Relaxed structures from a DFT study of the gas-phase oxidative addition Ir(acac)(cod) + SiH4 → IrH(SiH3)(acac)(cod); acac: acetylacetonate, cod: 1,5-cyclooctadiene

They can include metastable forms and fragments. Learned potentials proposed many of the starting structures.

A free molecule (13 C, 23 H, 1 Ir, 2 O and 1 Si atoms, singlet), relaxed in ωB97X-D3(BJ):
40
pbc="F F F"
Ir 0.004 -0.128 0.761
C 1.22 2.961 -2.188
H 2.133 3.112 -2.779
H 1.046 3.848 -1.559
H 0.354 2.86 -2.86
C 1.302 1.747 -1.291
O 0.22 1.447 -0.708
C 2.533 1.071 -1.171
H 3.367 1.459 -1.756
C 2.797 -0.038 -0.354
C 4.188 -0.628 -0.34
H 4.855 -0.149 -1.068
H 4.126 -1.707 -0.547
H 4.609 -0.512 0.671
O 1.977 -0.634 0.416
C -2.003 0.54 0.625
H -1.985 1.619 0.809
C -1.88 -0.291 1.759
H -1.837 0.205 2.734
C -2.361 -1.729 1.83
H -1.891 -2.186 2.714
H -3.451 -1.744 2.014
C -2.02 -2.572 0.586
H -1.964 -3.631 0.879
H -2.831 -2.509 -0.154
C -0.713 -2.187 -0.087
H 0.149 -2.833 0.101
C -0.624 -1.301 -1.139
H 0.296 -1.31 -1.734
C -1.781 -0.514 -1.72
H -1.352 0.287 -2.337
H -2.366 -1.157 -2.402
C -2.709 0.118 -0.664
H -3.536 -0.564 -0.414
H -3.183 1.008 -1.105
H 0.178 -1.109 1.971
Si 0.663 1.473 2.343
H 1.093 0.938 3.67
H 1.81 2.294 1.842
H -0.437 2.446 2.651
